Relaxed structures: monolayer GaTe on Y(0001)

The learned potential PET-MAD placed the sheet on the contact. DFT then relaxed the sheet and the contact's outer planes.

The sheet on a slab of the contact (Ga26Te26Y64), relaxed in r2SCAN+rVV10:
116
Lattice="-4.0638 14.0776 0 -10.1596 -10.5582 0 0 0 30.4196" pbc="T T F"
Y -9.652 -8.505 6.952
Y -7.112 -5.866 6.952
Y -10.668 -4.986 6.952
Y -4.572 -3.226 6.952
Y -8.128 -2.346 6.952
Y -11.684 -1.466 6.952
Y -2.032 -0.587 6.952
Y -5.588 0.293 6.952
Y -9.144 1.173 6.952
Y -12.7 2.053 6.952
Y -3.048 2.933 6.952
Y -6.604 3.813 6.952
Y -10.16 4.693 6.952
Y -4.064 6.452 6.952
Y -7.62 7.332 6.952
Y -5.08 9.972 6.952
Y -7.62 -7.919 9.751
Y -5.08 -5.279 9.751
Y -8.636 -4.399 9.751
Y -2.54 -2.639 9.751
Y -6.096 -1.76 9.751
Y -9.652 -0.88 9.751
Y 0 0 9.751
Y -3.556 0.88 9.751
Y -7.112 1.76 9.751
Y -10.668 2.64 9.751
Y -1.016 3.519 9.751
Y -4.572 4.399 9.751
Y -8.128 5.279 9.751
Y -2.032 7.039 9.751
Y -5.588 7.919 9.751
Y -3.048 10.558 9.751
Y -9.652 -8.505 12.611
Y -7.112 -5.866 12.611
Y -10.668 -4.986 12.611
Y -4.572 -3.226 12.611
Y -8.128 -2.346 12.611
Y -11.684 -1.466 12.611
Y -2.032 -0.587 12.611
Y -5.588 0.293 12.611
Y -9.144 1.173 12.611
Y -12.7 2.053 12.611
Y -3.048 2.933 12.611
Y -6.604 3.813 12.611
Y -10.16 4.693 12.611
Y -4.064 6.452 12.611
Y -7.62 7.332 12.611
Y -5.08 9.972 12.611
Y -7.621 -7.921 15.275
Y -8.614 -4.341 15.321
Y -12.131 -3.515 15.324
Y -3.57 0.924 15.292
Y -4.057 14.052 15.332
Y -6.092 -1.729 15.39
Y -13.19 -0.024 15.445
Y -4.598 4.361 15.382
Y -11.132 -7.01 15.45
Y -8.15 5.243 15.453
Y -2.575 -2.657 15.566
Y -9.653 -0.899 15.583
Y -7.149 1.757 15.578
Y -10.711 2.636 15.606
Y -5.559 7.919 15.599
Y -9.148 8.708 15.578
Te -7.486 -5.973 17.602
Te -2.079 -0.319 17.55
Te -12.445 4.402 17.638
Te -3.787 6.284 17.577
Te -4.849 -3.252 17.717
Te -4.877 2.294 17.688
Te -10.24 -3.302 17.784
Te -7.533 -0.426 17.93
Te -7.466 7.045 17.888
Te -4.938 10.272 17.877
Te -11.302 0.512 18.089
Te -8.667 3.314 18.086
Te -1.36 3.27 18.38
Ga -9.728 -5.672 19.139
Ga -7.412 -3.074 19.255
Ga -3.747 -1.475 19.349
Ga -9.699 7.163 19.341
Ga -0.167 0.05 19.378
Ga -4.509 4.425 19.36
Ga -4.022 8.288 19.378
Ga -11.751 -1.841 19.535
Ga -13.502 1.278 19.509
Ga -10.52 4.836 19.496
Ga -6.927 4.861 19.495
Ga -5.433 0.327 19.585
Ga -9.072 1.052 19.674
Ga -9.229 -5.698 21.54
Ga -3.053 -2.337 21.52
Ga -0.977 1.055 21.473
Ga -3.301 4.579 21.495
Ga -5.157 8.093 21.546
Ga -9.33 8.276 21.482
Ga -7.195 -1.953 21.599
Ga -11.074 -2.256 21.849
Ga -11.281 4.423 21.795
Ga -13.19 0.928 21.907
Ga -5.445 1.224 21.889
Ga -7.452 4.715 21.876
Ga -9.179 1.139 22.229
Te -1.134 3.472 22.564
Te -7.307 -7.085 22.738
Te -5.169 -3.467 22.688
Te -3.114 0.066 22.759
Te -3.076 6.917 22.801
Te -7.28 7.165 22.848
Te -5.248 10.431 22.878
Te -9.074 -3.504 22.979
Te -13.338 3.376 23.06
Te -5.283 3.589 23.051
Te -11.25 -0.089 23.387
Te -9.311 3.554 23.353
Te -7.16 0.018 23.512

The sheet on a slab of the contact (Ga26Te26Y80), relaxed in r2SCAN+rVV10:
132
Lattice="-4.0638 14.0776 0 -10.1596 -10.5582 0 0 0 33.2736" pbc="T T F"
Y -7.62 -7.919 6.977
Y -5.08 -5.279 6.977
Y -8.636 -4.399 6.977
Y -2.54 -2.639 6.977
Y -6.096 -1.76 6.977
Y -9.652 -0.88 6.977
Y 0 0 6.977
Y -3.556 0.88 6.977
Y -7.112 1.76 6.977
Y -10.668 2.64 6.977
Y -1.016 3.519 6.977
Y -4.572 4.399 6.977
Y -8.128 5.279 6.977
Y -2.032 7.039 6.977
Y -5.588 7.919 6.977
Y -3.048 10.558 6.977
Y -9.652 -8.505 9.764
Y -7.112 -5.866 9.764
Y -10.668 -4.986 9.764
Y -4.572 -3.226 9.764
Y -8.128 -2.346 9.764
Y -11.684 -1.466 9.764
Y -2.032 -0.587 9.764
Y -5.588 0.293 9.764
Y -9.144 1.173 9.764
Y -12.7 2.053 9.764
Y -3.048 2.933 9.764
Y -6.604 3.813 9.764
Y -10.16 4.693 9.764
Y -4.064 6.452 9.764
Y -7.62 7.332 9.764
Y -5.08 9.972 9.764
Y -7.62 -7.919 12.621
Y -5.08 -5.279 12.621
Y -8.636 -4.399 12.621
Y -2.54 -2.639 12.621
Y -6.096 -1.76 12.621
Y -9.652 -0.88 12.621
Y 0 0 12.621
Y -3.556 0.88 12.621
Y -7.112 1.76 12.621
Y -10.668 2.64 12.621
Y -1.016 3.519 12.621
Y -4.572 4.399 12.621
Y -8.128 5.279 12.621
Y -2.032 7.039 12.621
Y -5.588 7.919 12.621
Y -3.048 10.558 12.621
Y -9.652 -8.505 15.465
Y -7.112 -5.866 15.465
Y -10.668 -4.986 15.465
Y -4.572 -3.226 15.465
Y -8.128 -2.346 15.465
Y -11.684 -1.466 15.465
Y -2.032 -0.587 15.465
Y -5.588 0.293 15.465
Y -9.144 1.173 15.465
Y -12.7 2.053 15.465
Y -3.048 2.933 15.465
Y -6.604 3.813 15.465
Y -10.16 4.693 15.465
Y -4.064 6.452 15.465
Y -7.62 7.332 15.465
Y -5.08 9.972 15.465
Y -7.625 -7.924 18.118
Y -3.569 0.922 18.132
Y -8.614 -4.347 18.16
Y -12.133 -3.519 18.163
Y -6.091 -1.736 18.237
Y -4.596 4.36 18.219
Y -4.06 14.051 18.172
Y -11.135 -7.015 18.305
Y -13.192 -0.026 18.291
Y -8.15 5.242 18.299
Y -2.573 -2.657 18.407
Y -9.653 -0.903 18.428
Y -7.147 1.754 18.422
Y -10.714 2.635 18.449
Y -5.561 7.913 18.437
Y -9.152 8.71 18.416
Te -7.489 -5.975 20.445
Te -2.077 -0.319 20.394
Te -3.79 6.283 20.418
Te -4.876 2.295 20.526
Te -12.45 4.397 20.48
Te -10.243 -3.308 20.624
Te -4.843 -3.257 20.563
Te -7.465 7.04 20.735
Te -4.937 10.269 20.723
Te -7.532 -0.431 20.778
Te -11.302 0.507 20.94
Te -8.672 3.31 20.933
Te -1.363 3.273 21.238
Ga -9.724 -5.673 21.991
Ga -7.414 -3.079 22.103
Ga -3.748 -1.474 22.189
Ga -0.168 0.045 22.226
Ga -4.493 4.428 22.208
Ga -9.701 7.156 22.18
Ga -4.016 8.286 22.222
Ga -10.525 4.832 22.337
Ga -6.917 4.852 22.333
Ga -11.746 -1.848 22.379
Ga -5.427 0.335 22.42
Ga -13.503 1.274 22.356
Ga -9.071 1.045 22.518
Ga -0.976 1.054 24.318
Ga -9.334 8.272 24.318
Ga -9.228 -5.701 24.39
Ga -3.055 -2.338 24.36
Ga -7.21 -1.958 24.444
Ga -3.302 4.58 24.351
Ga -5.155 8.091 24.387
Ga -11.285 4.42 24.636
Ga -11.075 -2.263 24.695
Ga -5.444 1.224 24.729
Ga -7.446 4.711 24.716
Ga -13.192 0.925 24.753
Ga -9.179 1.135 25.07
Te -1.133 3.47 25.414
Te -5.173 -3.47 25.522
Te -7.305 -7.089 25.583
Te -3.116 0.065 25.601
Te -3.077 6.919 25.654
Te -7.281 7.162 25.684
Te -5.252 10.428 25.721
Te -9.077 -3.509 25.833
Te -13.339 3.373 25.907
Te -5.284 3.586 25.902
Te -11.249 -0.093 26.228
Te -9.311 3.552 26.189
Te -7.159 0.018 26.351
